Relaxed structures from a DFT study of these cases:
- H2 adsorbed on amorphous Si3N4 with 4.3 NH2 and 4.3 NH per nm², carrying the product of N-H* + Ru(EtCp)(dmpd) → N-Ru(EtCp)* + Hdmpd
- the reaction Ru(EtCp)* + H2 → RuH(EtCp)* + H* (with that H on an atom that held the fragment) on amorphous Si3N4 with 4.3 NH2 and 4.3 NH per nm², carrying the product of N-H* + Ru(EtCp)(dmpd) → N-Ru(EtCp)* + Hdmpd
- the reaction Ru(EtCp)* + H2 → RuH* + EtCpH on amorphous Si3N4 with 4.3 NH2 and 4.3 NH per nm², carrying the product of N-H* + Ru(EtCp)(dmpd) → N-Ru(EtCp)* + Hdmpd

They can include metastable forms and reference structures, such as a clean host or a free molecule. Learned potentials proposed many of the starting structures, and made any amorphous part.

A slab (C7H36N46RuSi31), relaxed in r2SCAN+rVV10 with the first 39 atoms held:
121
Lattice="10.7284 0 0 0.5929 10.8538 0 0 0 27.5" pbc="T T F"
H 2.188 4.547 6
H 5.754 2.33 6.18
H 10.494 4.26 6.169
H 3.997 7.335 6.398
H 6.981 8.052 6.418
H 3.483 2.948 6.589
H 6.258 10.457 6.727
H 5.228 4.858 6.786
Si 1.007 4.578 6.898
H 1.956 8.568 7.009
H 10.335 1.802 7.178
N 3.734 6.919 7.282
Si 5.192 1.868 7.478
N 3.711 2.662 7.536
N 8.811 6.255 7.483
H 2.967 10.382 7.474
N 5.474 0.144 7.553
H 8.732 0.884 7.606
H 11.187 8.916 7.608
N 0.959 6.191 7.706
Si 7.428 7.49 7.714
N 8.138 0.096 7.828
Si 4.791 5.75 7.882
Si 2.231 7.385 7.867
N 10.335 8.554 8.019
N 1.193 3.546 8.276
Si 10.277 6.88 8.401
N 3.258 10.443 8.433
Si 10.619 2.415 8.501
N 6.178 6.616 8.522
Si 6.696 0.455 8.708
N 6.376 2.136 8.84
Si 2.89 3.427 8.774
Si 9.291 9.658 8.783
Si 8.696 4.95 8.914
N 7.897 8.588 8.904
N 9.094 3.269 8.985
N 3.942 4.813 9.137
N 2.371 7.853 9.543
Si 2.261 0.796 9.615
N 0.54 1.141 9.562
Si 3.484 9.26 9.629
Si 7.496 3.028 9.841
N 9.8 5.962 9.79
N 7.274 4.739 9.892
N 3.077 2.263 9.999
N 4.978 8.628 10.003
Si 6.639 8.915 10.038
Si 6.427 6.201 10.217
N 7.098 10.53 10.338
N 9.642 10.531 10.311
Si 3.917 5.099 10.821
N 3.421 10.559 10.807
Si 10.521 0.274 10.895
Si 1.964 7.068 11.102
N 7.035 7.59 11.095
N 5.013 6.281 11.249
N 2.292 5.345 11.269
N 7.784 2.459 11.464
Si 10.03 5.747 11.455
Si 8.421 10.341 11.502
Si 3.649 2.449 11.624
N 4.633 3.793 11.601
Si 4.709 7.943 11.617
N 0.96 9.685 11.602
N 10.525 4.117 11.839
N 11.11 7.054 11.761
N 3.037 7.995 12.14
N 4.736 1.269 12.238
N 10.476 1.358 12.272
Si 9.428 2.778 12.282
Si 4.374 10.708 12.258
Si 1.464 4.265 12.399
Si 10.63 8.577 12.41
N 8.954 8.864 12.355
Si 6.445 1.767 12.546
H 5.069 4.049 12.477
N 8.717 6.028 12.518
N 2.22 2.696 12.584
Si 7.907 7.515 12.558
N 5.267 9.284 12.586
Si 2.144 9.37 12.824
N 7.378 0.381 12.897
Si 1.264 1.398 13.227
H 8.604 5.348 13.262
N 2.941 10.832 13.314
H 5.731 9.162 13.478
H 7.766 10.614 13.673
N 6.197 2.794 13.895
N 8.993 3.204 13.912
N 0.86 8.816 13.866
N 1.611 4.978 13.962
H 1.263 5.919 14.076
N 7.051 7.598 14.059
H 6.852 3.507 14.175
H 6.289 6.918 14.164
H 5.286 2.862 14.319
H 8.524 2.466 14.426
H 9.831 3.441 14.435
H 0.989 8.12 14.587
H 1.355 4.393 14.747
N 0.778 1.818 14.837
H 9.657 9.943 15.072
H 10.69 1.312 15.16
H 1.518 1.671 15.513
H 6.803 0.505 15.703
Ru 7.352 8.482 15.756
H 10.368 7.264 15.929
C 8.98 9.759 15.896
C 7.787 10.498 16.23
H 1.125 9.114 16.778
C 10.223 7.69 16.926
C 9.121 8.696 16.868
C 0.803 8.301 17.433
C 7.216 9.911 17.4
H 1.596 7.552 17.463
H 9.915 6.862 17.571
C 8.033 8.818 17.791
H 6.29 10.21 17.865
H 0.679 8.707 18.438
H 7.832 8.136 18.605

A slab (C7H38N46RuSi31), relaxed in r2SCAN+rVV10 with the first 39 atoms held:
123
Lattice="10.7284 0 0 0.5929 10.8538 0 0 0 27.5" pbc="T T F"
H 2.188 4.547 6
H 5.754 2.33 6.18
H 10.494 4.26 6.169
H 3.997 7.335 6.398
H 6.981 8.052 6.418
H 3.483 2.948 6.589
H 6.258 10.457 6.727
H 5.228 4.858 6.786
Si 1.007 4.578 6.898
H 1.956 8.568 7.009
H 10.335 1.802 7.178
N 3.734 6.919 7.282
Si 5.192 1.868 7.478
N 3.711 2.662 7.536
N 8.811 6.255 7.483
H 2.967 10.382 7.474
N 5.474 0.144 7.553
H 8.732 0.884 7.606
H 11.187 8.916 7.608
N 0.959 6.191 7.706
Si 7.428 7.49 7.714
N 8.138 0.096 7.828
Si 4.791 5.75 7.882
Si 2.231 7.385 7.867
N 10.335 8.554 8.019
N 1.193 3.546 8.276
Si 10.277 6.88 8.401
N 3.258 10.443 8.433
Si 10.619 2.415 8.501
N 6.178 6.616 8.522
Si 6.696 0.455 8.708
N 6.376 2.136 8.84
Si 2.89 3.427 8.774
Si 9.291 9.658 8.783
Si 8.696 4.95 8.914
N 7.897 8.588 8.904
N 9.094 3.269 8.985
N 3.942 4.813 9.137
N 2.371 7.853 9.543
Si 2.256 0.795 9.615
N 0.534 1.136 9.562
Si 3.484 9.261 9.629
Si 7.497 3.028 9.84
N 9.804 5.958 9.789
N 7.274 4.738 9.892
N 3.074 2.261 9.997
N 4.979 8.633 10.01
Si 6.642 8.911 10.039
Si 6.427 6.199 10.213
N 7.096 10.528 10.344
N 9.636 10.514 10.323
Si 3.916 5.103 10.822
N 3.417 10.559 10.807
Si 10.516 0.269 10.9
Si 1.96 7.071 11.101
N 7.055 7.58 11.078
N 5.013 6.287 11.248
N 2.29 5.349 11.266
N 7.787 2.458 11.462
Si 10.037 5.744 11.455
Si 8.413 10.333 11.517
Si 3.65 2.45 11.621
N 4.629 3.796 11.598
Si 4.697 7.947 11.618
N 0.954 9.681 11.609
N 10.531 4.113 11.836
N 11.107 7.058 11.758
N 3.032 7.994 12.145
N 4.738 1.27 12.234
N 10.477 1.355 12.273
Si 9.432 2.776 12.281
Si 4.375 10.709 12.254
Si 1.469 4.264 12.397
Si 10.623 8.574 12.422
N 8.938 8.856 12.395
Si 6.446 1.773 12.547
H 5.073 4.039 12.475
N 8.74 6.028 12.531
N 2.222 2.694 12.581
Si 7.893 7.494 12.554
N 5.275 9.283 12.586
Si 2.14 9.371 12.83
N 7.38 0.388 12.907
Si 1.267 1.398 13.227
H 8.574 5.32 13.239
N 2.944 10.831 13.315
H 5.611 9.134 13.532
H 7.786 10.643 13.702
H 6.101 6.818 13.843
N 6.191 2.825 13.872
N 8.994 3.211 13.906
N 0.86 8.818 13.871
N 1.629 4.981 13.955
N 6.904 7.432 13.982
H 1.334 5.94 14.067
H 6.856 3.52 14.173
H 5.303 2.85 14.344
H 8.525 2.477 14.425
H 9.828 3.457 14.43
H 0.976 8.159 14.626
N 0.781 1.824 14.836
H 1.37 4.415 14.75
H 9.596 9.455 15.085
H 10.704 1.302 15.162
H 10.195 6.769 15.3
H 1.526 1.686 15.508
Ru 7.144 8.018 15.81
C 8.969 9.156 15.912
H 6.946 0.023 16.179
H 5.889 6.902 16.225
H 5.5 7.705 16.208
C 10.069 6.834 16.385
H 8.681 5.181 16.502
C 7.904 9.915 16.513
H 10.379 4.708 16.639
C 9.105 7.943 16.676
H 11.048 7.107 16.802
C 9.648 5.47 16.917
C 7.435 9.211 17.659
C 8.161 7.997 17.757
H 9.57 5.468 18.006
H 6.627 9.52 18.304
H 8.004 7.225 18.494

A slab (C7H36N46RuSi31), relaxed in r2SCAN+rVV10 with the first 39 atoms held:
121
Lattice="10.7284 0 0 0.5929 10.8538 0 0 0 27.5" pbc="T T F"
H 2.188 4.547 6
H 5.754 2.33 6.18
H 10.494 4.26 6.169
H 3.997 7.335 6.398
H 6.981 8.052 6.418
H 3.483 2.948 6.589
H 6.258 10.457 6.727
H 5.228 4.858 6.786
Si 1.007 4.578 6.898
H 1.956 8.568 7.009
H 10.335 1.802 7.178
N 3.734 6.919 7.282
Si 5.192 1.868 7.478
N 3.711 2.662 7.536
N 8.811 6.255 7.483
H 2.967 10.382 7.474
N 5.474 0.144 7.553
H 8.732 0.884 7.606
H 11.187 8.916 7.608
N 0.959 6.191 7.706
Si 7.428 7.49 7.714
N 8.138 0.096 7.828
Si 4.791 5.75 7.882
Si 2.231 7.385 7.867
N 10.335 8.554 8.019
N 1.193 3.546 8.276
Si 10.277 6.88 8.401
N 3.258 10.443 8.433
Si 10.619 2.415 8.501
N 6.178 6.616 8.522
Si 6.696 0.455 8.708
N 6.376 2.136 8.84
Si 2.89 3.427 8.774
Si 9.291 9.658 8.783
Si 8.696 4.95 8.914
N 7.897 8.588 8.904
N 9.094 3.269 8.985
N 3.942 4.813 9.137
N 2.371 7.853 9.543
Si 2.245 0.789 9.619
N 0.516 1.12 9.568
Si 3.489 9.26 9.63
Si 7.497 3.034 9.831
N 9.811 5.955 9.783
N 7.268 4.74 9.872
N 3.065 2.257 9.993
N 4.982 8.626 10.011
Si 6.643 8.915 10.04
Si 6.439 6.204 10.21
N 9.637 10.444 10.356
N 7.098 10.529 10.352
Si 3.919 5.118 10.821
N 3.411 10.554 10.812
Si 10.509 0.25 10.922
Si 1.944 7.082 11.107
N 7.102 7.583 11.063
N 2.291 5.364 11.269
N 5.031 6.294 11.25
Si 10.03 5.733 11.444
N 7.791 2.485 11.451
Si 8.4 10.321 11.548
Si 3.647 2.454 11.614
N 4.624 3.804 11.594
Si 4.69 7.947 11.627
N 0.945 9.68 11.672
N 10.542 4.112 11.825
N 11.081 7.064 11.774
N 3.03 7.997 12.142
N 4.74 1.278 12.223
N 10.473 1.36 12.276
Si 9.434 2.785 12.271
Si 4.381 10.712 12.259
Si 1.473 4.267 12.396
Si 6.446 1.798 12.527
H 5.056 4.051 12.476
N 8.68 5.952 12.466
Si 10.635 8.564 12.508
N 2.224 2.697 12.575
Si 7.882 7.438 12.556
N 8.926 8.86 12.576
N 5.267 9.279 12.587
N 7.373 0.42 12.884
Si 2.159 9.367 12.86
Si 1.269 1.403 13.229
H 8.636 5.311 13.251
N 2.955 10.841 13.325
H 5.763 9.15 13.462
H 7.94 10.785 13.784
N 6.206 2.835 13.867
N 9.009 3.23 13.899
N 0.918 8.775 13.917
N 1.614 4.97 13.96
N 7.098 7.614 14.048
H 6.85 3.568 14.121
H 1.273 5.911 14.098
H 5.315 2.871 14.334
H 8.524 2.521 14.435
H 9.838 3.502 14.416
H 6.427 6.973 14.452
H 1.4 4.372 14.747
H 1.033 8.11 14.665
N 0.797 1.839 14.835
Ru 8.278 8.886 14.956
H 10.624 1.499 15.136
H 1.484 1.602 15.539
H 10.58 10.52 15.652
H 7.517 0.803 15.837
C 9.698 10.096 16.103
C 8.395 10.663 16.158
C 9.611 8.761 16.595
H 10.428 8.056 16.662
C 7.502 9.685 16.735
H 6.446 9.823 16.919
C 8.251 8.498 17.016
H 8.273 6.391 17.24
H 6.692 7.126 17.444
C 7.755 7.253 17.672
C 7.963 7.279 19.188
H 9.021 7.39 19.431
H 7.429 8.119 19.637
H 7.602 6.359 19.65

A slab (C7H36N46RuSi31), relaxed in r2SCAN+rVV10 with the first 39 atoms held:
121
Lattice="10.7284 0 0 0.5929 10.8538 0 0 0 27.5" pbc="T T F"
H 2.188 4.547 6
H 5.754 2.33 6.18
H 10.494 4.26 6.169
H 3.997 7.335 6.398
H 6.981 8.052 6.418
H 3.483 2.948 6.589
H 6.258 10.457 6.727
H 5.228 4.858 6.786
Si 1.007 4.578 6.898
H 1.956 8.568 7.009
H 10.335 1.802 7.178
N 3.734 6.919 7.282
Si 5.192 1.868 7.478
N 3.711 2.662 7.536
N 8.811 6.255 7.483
H 2.967 10.382 7.474
N 5.474 0.144 7.553
H 8.732 0.884 7.606
H 11.187 8.916 7.608
N 0.959 6.191 7.706
Si 7.428 7.49 7.714
N 8.138 0.096 7.828
Si 4.791 5.75 7.882
Si 2.231 7.385 7.867
N 10.335 8.554 8.019
N 1.193 3.546 8.276
Si 10.277 6.88 8.401
N 3.258 10.443 8.433
Si 10.619 2.415 8.501
N 6.178 6.616 8.522
Si 6.696 0.455 8.708
N 6.376 2.136 8.84
Si 2.89 3.427 8.774
Si 9.291 9.658 8.783
Si 8.696 4.95 8.914
N 7.897 8.588 8.904
N 9.094 3.269 8.985
N 3.942 4.813 9.137
N 2.371 7.853 9.543
Si 2.245 0.789 9.62
N 0.517 1.12 9.568
Si 3.489 9.26 9.63
Si 7.497 3.036 9.83
N 9.811 5.955 9.782
N 7.268 4.741 9.871
N 3.062 2.259 9.997
N 4.982 8.626 10.013
Si 6.643 8.915 10.04
Si 6.439 6.205 10.211
N 7.097 10.53 10.35
N 9.637 10.443 10.354
Si 3.918 5.118 10.821
N 3.412 10.554 10.812
Si 10.509 0.249 10.921
Si 1.944 7.082 11.107
N 7.101 7.585 11.067
N 2.291 5.364 11.271
N 5.032 6.293 11.251
N 7.788 2.49 11.449
Si 10.031 5.734 11.444
Si 8.399 10.322 11.544
Si 3.642 2.453 11.618
N 4.62 3.803 11.599
Si 4.691 7.946 11.628
N 0.946 9.68 11.674
N 10.544 4.112 11.821
N 11.081 7.066 11.773
N 3.03 7.996 12.143
N 4.736 1.278 12.227
N 10.469 1.359 12.273
Si 9.432 2.787 12.269
Si 4.38 10.711 12.261
Si 1.471 4.268 12.398
Si 6.443 1.801 12.523
H 5.046 4.058 12.481
N 8.683 5.955 12.466
Si 10.634 8.566 12.507
N 2.22 2.696 12.585
Si 7.887 7.441 12.559
N 8.926 8.866 12.578
N 5.265 9.278 12.591
N 7.366 0.422 12.873
Si 2.159 9.364 12.863
Si 1.263 1.399 13.229
H 8.643 5.313 13.252
N 2.953 10.839 13.326
H 5.774 9.152 13.46
H 7.962 10.795 13.778
N 6.206 2.826 13.876
N 9.006 3.241 13.892
N 0.913 8.776 13.919
N 1.616 4.976 13.96
H 6.832 3.58 14.113
H 1.283 5.92 14.086
N 7.111 7.612 14.054
H 5.302 2.88 14.317
H 8.487 2.547 14.415
H 9.843 3.459 14.422
H 6.432 6.98 14.458
H 1.38 4.389 14.748
H 1.018 8.117 14.675
N 0.769 1.819 14.834
Ru 8.246 8.923 14.966
H 10.64 1.375 15.138
H 5.243 0.287 15.543
H 1.481 1.644 15.532
H 7.955 0.911 15.627
H 10.711 10.155 15.929
C 8.563 10.771 16.051
C 9.701 9.946 16.245
H 5.285 9.769 16.49
C 7.389 10.062 16.502
C 5.996 10.6 16.483
C 9.25 8.711 16.812
C 7.826 8.792 17.014
H 9.878 7.869 17.064
H 7.195 8.034 17.454
H 4.106 1.056 17.635
H 5.806 1.544 17.634
C 5.132 0.685 17.661
H 5.284 0.172 18.613

A slab (C7H38N46RuSi31), relaxed in r2SCAN+rVV10 with the first 39 atoms held:
123
Lattice="10.7284 0 0 0.5929 10.8538 0 0 0 27.5" pbc="T T F"
H 2.188 4.547 6
H 5.754 2.33 6.18
H 10.494 4.26 6.169
H 3.997 7.335 6.398
H 6.981 8.052 6.418
H 3.483 2.948 6.589
H 6.258 10.457 6.727
H 5.228 4.858 6.786
Si 1.007 4.578 6.898
H 1.956 8.568 7.009
H 10.335 1.802 7.178
N 3.734 6.919 7.282
Si 5.192 1.868 7.478
N 3.711 2.662 7.536
N 8.811 6.255 7.483
H 2.967 10.382 7.474
N 5.474 0.144 7.553
H 8.732 0.884 7.606
H 11.187 8.916 7.608
N 0.959 6.191 7.706
Si 7.428 7.49 7.714
N 8.138 0.096 7.828
Si 4.791 5.75 7.882
Si 2.231 7.385 7.867
N 10.335 8.554 8.019
N 1.193 3.546 8.276
Si 10.277 6.88 8.401
N 3.258 10.443 8.433
Si 10.619 2.415 8.501
N 6.178 6.616 8.522
Si 6.696 0.455 8.708
N 6.376 2.136 8.84
Si 2.89 3.427 8.774
Si 9.291 9.658 8.783
Si 8.696 4.95 8.914
N 7.897 8.588 8.904
N 9.094 3.269 8.985
N 3.942 4.813 9.137
N 2.371 7.853 9.543
Si 2.248 0.79 9.62
N 0.52 1.119 9.563
Si 3.49 9.26 9.63
Si 7.499 3.034 9.832
N 9.803 5.963 9.779
N 7.271 4.741 9.877
N 3.064 2.258 9.997
N 4.984 8.627 10.009
Si 6.645 8.917 10.041
Si 6.439 6.205 10.211
N 9.642 10.45 10.353
N 7.102 10.531 10.353
Si 3.926 5.108 10.825
N 3.414 10.554 10.814
Si 10.518 0.252 10.92
Si 1.948 7.073 11.108
N 7.094 7.588 11.072
N 5.032 6.291 11.249
N 2.299 5.353 11.292
N 7.797 2.48 11.449
Si 10.017 5.739 11.434
Si 8.408 10.325 11.545
Si 3.647 2.455 11.619
N 4.631 3.797 11.595
Si 4.698 7.945 11.624
N 0.947 9.678 11.67
N 10.517 4.113 11.788
N 11.082 7.056 11.768
N 3.036 7.988 12.141
N 4.738 1.278 12.235
N 10.493 1.363 12.27
Si 9.441 2.769 12.27
Si 4.382 10.71 12.264
Si 1.428 4.243 12.372
Si 6.452 1.797 12.525
H 5.108 4.012 12.467
N 8.684 5.965 12.475
Si 10.64 8.56 12.5
N 2.219 2.708 12.58
Si 7.881 7.452 12.567
N 8.934 8.863 12.567
N 5.265 9.276 12.591
N 7.379 0.42 12.883
Si 2.161 9.356 12.855
H 8.58 5.296 13.229
Si 1.282 1.391 13.262
N 2.953 10.825 13.329
H 5.786 9.152 13.453
N 6.217 2.905 13.807
H 7.952 10.784 13.782
N 9.077 3.211 13.917
N 0.927 8.748 13.908
N 1.281 4.836 14.006
H 0.887 5.767 14.084
N 7.121 7.633 14.068
H 7.017 3.392 14.188
H 9.856 3.728 14.316
H 8.875 2.428 14.53
H 5.472 2.747 14.466
H 2.136 4.803 14.548
H 6.435 7.01 14.474
H 1.06 8.033 14.606
N 0.859 1.64 14.909
Ru 8.303 8.933 14.954
H 0.7 2.592 15.211
H 9.514 0.347 15.48
H 1.49 1.177 15.547
H 6.848 0.65 15.923
H 9.223 6.081 15.856
C 9.444 10.506 15.979
H 6.947 4.994 16.053
C 8.038 10.642 16.188
H 6.4 4.683 16.449
H 10.818 8.818 16.395
C 9.821 9.221 16.445
C 7.553 9.447 16.841
C 9.522 6.175 16.904
H 10.573 6.47 16.924
C 8.662 8.552 16.99
H 6.538 9.261 17.163
H 9.446 5.194 17.376
C 8.643 7.196 17.62
H 7.61 6.839 17.651
H 8.968 7.288 18.664

A slab (C7H38N46RuSi31), relaxed in r2SCAN+rVV10 with the first 39 atoms held:
123
Lattice="10.7284 0 0 0.5929 10.8538 0 0 0 27.5" pbc="T T F"
H 2.188 4.547 6
H 5.754 2.33 6.18
H 10.494 4.26 6.169
H 3.997 7.335 6.398
H 6.981 8.052 6.418
H 3.483 2.948 6.589
H 6.258 10.457 6.727
H 5.228 4.858 6.786
Si 1.007 4.578 6.898
H 1.956 8.568 7.009
H 10.335 1.802 7.178
N 3.734 6.919 7.282
Si 5.192 1.868 7.478
N 3.711 2.662 7.536
N 8.811 6.255 7.483
H 2.967 10.382 7.474
N 5.474 0.144 7.553
H 8.732 0.884 7.606
H 11.187 8.916 7.608
N 0.959 6.191 7.706
Si 7.428 7.49 7.714
N 8.138 0.096 7.828
Si 4.791 5.75 7.882
Si 2.231 7.385 7.867
N 10.335 8.554 8.019
N 1.193 3.546 8.276
Si 10.277 6.88 8.401
N 3.258 10.443 8.433
Si 10.619 2.415 8.501
N 6.178 6.616 8.522
Si 6.696 0.455 8.708
N 6.376 2.136 8.84
Si 2.89 3.427 8.774
Si 9.291 9.658 8.783
Si 8.696 4.95 8.914
N 7.897 8.588 8.904
N 9.094 3.269 8.985
N 3.942 4.813 9.137
N 2.371 7.853 9.543
Si 2.247 0.788 9.622
N 0.519 1.128 9.574
Si 3.494 9.258 9.627
Si 7.492 3.038 9.837
N 9.801 5.954 9.781
N 7.271 4.745 9.877
N 3.06 2.262 9.997
N 4.988 8.621 10.008
Si 6.647 8.914 10.042
Si 6.442 6.206 10.212
N 7.101 10.529 10.348
N 9.641 10.451 10.347
Si 3.932 5.11 10.827
N 3.415 10.548 10.81
Si 10.505 0.265 10.923
Si 1.955 7.08 11.099
N 7.109 7.583 11.076
N 2.309 5.364 11.295
N 5.037 6.294 11.251
Si 10.04 5.744 11.437
N 7.767 2.509 11.467
Si 8.405 10.315 11.539
Si 3.642 2.457 11.616
N 4.631 3.802 11.617
Si 4.698 7.947 11.627
N 11.085 7.084 11.717
N 0.956 9.705 11.675
N 10.535 4.114 11.818
N 3.037 7.991 12.139
N 4.732 1.275 12.198
N 10.455 1.368 12.287
Si 9.409 2.785 12.288
Si 4.38 10.712 12.258
Si 1.45 4.274 12.395
Si 6.434 1.783 12.543
H 5.067 4.043 12.502
N 8.707 5.979 12.5
Si 10.657 8.566 12.48
N 2.216 2.704 12.583
Si 7.904 7.475 12.567
N 8.958 8.882 12.565
N 5.254 9.276 12.596
N 7.314 0.375 12.86
Si 2.166 9.363 12.857
Si 1.263 1.406 13.226
N 2.95 10.844 13.323
H 8.963 5.628 13.416
H 5.839 9.176 13.42
H 7.543 0.036 13.796
N 6.118 2.776 13.919
N 8.934 3.07 13.935
N 1.434 5.076 13.934
N 0.94 8.719 13.899
H 8.369 3.905 14.021
H 2.201 5.718 14.086
N 7.15 7.679 14.069
H 5.249 2.552 14.382
H 9.742 3.157 14.545
H 6.465 7.056 14.475
H 1.082 7.924 14.507
H 6.874 2.877 14.578
H 1.331 4.466 14.736
N 0.748 1.841 14.822
Ru 8.321 8.989 14.963
H 10.687 1.303 15.159
H 1.484 1.78 15.515
H 8.325 0.95 15.56
H 7.709 5.662 15.812
H 10.888 9.977 15.858
C 8.825 10.825 16.015
H 7.52 5.007 16.115
C 9.87 9.884 16.204
H 10.866 7.277 16.479
C 7.606 10.234 16.502
H 6.631 10.7 16.489
C 9.318 8.696 16.793
C 7.911 8.932 17.017
C 10.093 7.496 17.223
H 9.433 6.626 17.253
H 7.218 8.246 17.482
C 10.74 7.705 18.595
H 0.694 8.557 18.575
H 0.576 6.823 18.9
H 9.983 7.905 19.354

A slab (C7H36N46RuSi31), relaxed in r2SCAN+rVV10 with the first 39 atoms held:
121
Lattice="10.7284 0 0 0.5929 10.8538 0 0 0 27.5" pbc="T T F"
H 2.188 4.547 6
H 5.754 2.33 6.18
H 10.494 4.26 6.169
H 3.997 7.335 6.398
H 6.981 8.052 6.418
H 3.483 2.948 6.589
H 6.258 10.457 6.727
H 5.228 4.858 6.786
Si 1.007 4.578 6.898
H 1.956 8.568 7.009
H 10.335 1.802 7.178
N 3.734 6.919 7.282
Si 5.192 1.868 7.478
N 3.711 2.662 7.536
N 8.811 6.255 7.483
H 2.967 10.382 7.474
N 5.474 0.144 7.553
H 8.732 0.884 7.606
H 11.187 8.916 7.608
N 0.959 6.191 7.706
Si 7.428 7.49 7.714
N 8.138 0.096 7.828
Si 4.791 5.75 7.882
Si 2.231 7.385 7.867
N 10.335 8.554 8.019
N 1.193 3.546 8.276
Si 10.277 6.88 8.401
N 3.258 10.443 8.433
Si 10.619 2.415 8.501
N 6.178 6.616 8.522
Si 6.696 0.455 8.708
N 6.376 2.136 8.84
Si 2.89 3.427 8.774
Si 9.291 9.658 8.783
Si 8.696 4.95 8.914
N 7.897 8.588 8.904
N 9.094 3.269 8.985
N 3.942 4.813 9.137
N 2.371 7.853 9.543
Si 2.248 0.79 9.619
N 0.52 1.119 9.562
Si 3.49 9.26 9.63
Si 7.5 3.034 9.832
N 9.803 5.963 9.779
N 7.27 4.74 9.876
N 3.064 2.259 9.997
N 4.984 8.628 10.009
Si 6.644 8.917 10.041
Si 6.439 6.204 10.21
N 9.642 10.449 10.353
N 7.101 10.531 10.353
Si 3.925 5.109 10.825
N 3.414 10.555 10.814
Si 10.518 0.251 10.92
Si 1.948 7.074 11.109
N 7.096 7.586 11.068
N 5.031 6.292 11.248
N 2.298 5.353 11.291
N 7.798 2.481 11.45
Si 10.017 5.738 11.435
Si 8.407 10.325 11.545
Si 3.648 2.456 11.619
N 4.63 3.799 11.597
Si 4.696 7.945 11.623
N 0.947 9.676 11.669
N 10.519 4.113 11.789
N 11.081 7.055 11.771
N 3.035 7.988 12.142
N 4.74 1.28 12.236
N 10.495 1.362 12.269
Si 9.444 2.768 12.271
Si 4.383 10.711 12.263
Si 1.43 4.243 12.372
Si 6.455 1.799 12.528
H 5.106 4.014 12.469
N 8.681 5.962 12.472
Si 10.638 8.561 12.502
N 2.22 2.708 12.581
Si 7.88 7.449 12.563
N 8.931 8.862 12.567
N 5.267 9.276 12.588
N 7.381 0.421 12.884
Si 2.16 9.356 12.856
H 8.586 5.303 13.234
Si 1.283 1.39 13.26
N 2.955 10.825 13.328
H 5.776 9.149 13.457
N 6.221 2.909 13.812
H 7.952 10.783 13.784
N 9.085 3.197 13.921
N 0.924 8.754 13.91
N 1.291 4.84 14.005
H 0.924 5.782 14.081
N 7.113 7.628 14.061
H 7.031 3.379 14.195
H 9.853 3.736 14.314
H 8.913 2.406 14.532
H 5.485 2.733 14.478
H 2.143 4.782 14.55
H 6.442 6.99 14.469
H 1.054 8.049 14.619
N 0.861 1.63 14.909
Ru 8.295 8.924 14.949
H 0.676 2.575 15.215
H 9.645 0.207 15.521
H 1.507 1.183 15.544
H 7.008 0.71 15.899
H 8.886 5.973 15.89
C 9.517 10.415 16.004
C 8.123 10.657 16.177
H 10.744 8.619 16.455
C 9.78 9.101 16.476
C 7.529 9.502 16.812
C 9.206 6.075 16.93
H 10.276 6.295 16.929
C 8.559 8.524 16.994
H 6.494 9.395 17.103
H 9.068 5.117 17.434
H 7.35 6.913 17.641
C 8.411 7.177 17.626
H 8.726 7.246 18.675
